Relaxed surfaces of FeSiTe3 (R-3)

Miller indices refer to the conventional cell with roughly a = 6.8 Å, c = 20.5 Å. A slab's termination, or an adsorbate's site, needn't be the most stable one. Unless it was free, the lattice is the bulk crystal's, which may come from another functional.

A (0001) slab (4 Fe, 4 Si and 12 Te atoms), relaxed in r2SCAN+rVV10:
20
Lattice="6.8611 0 0 -3.4306 5.9419 0 0 0 24.5304" pbc="T T F"
Te 2.44 0.007 7.102
Te 5.635 2.109 7.102
Te 2.217 3.826 7.102
Si 0 0 7.696
Fe 3.431 1.981 8.846
Fe 0 3.961 8.812
Si 0 0 9.982
Te 1.212 2.122 10.56
Te -2.199 3.831 10.56
Te 0.987 5.93 10.56
Te 2.199 0.13 13.971
Te 5.649 1.839 13.971
Te 2.444 3.973 13.971
Si 0 3.961 14.549
Fe 0 0 15.719
Fe 3.431 1.981 15.684
Si 0 3.961 16.834
Te 4.645 0.135 17.428
Te 1.226 1.852 17.428
Te 4.421 3.955 17.428
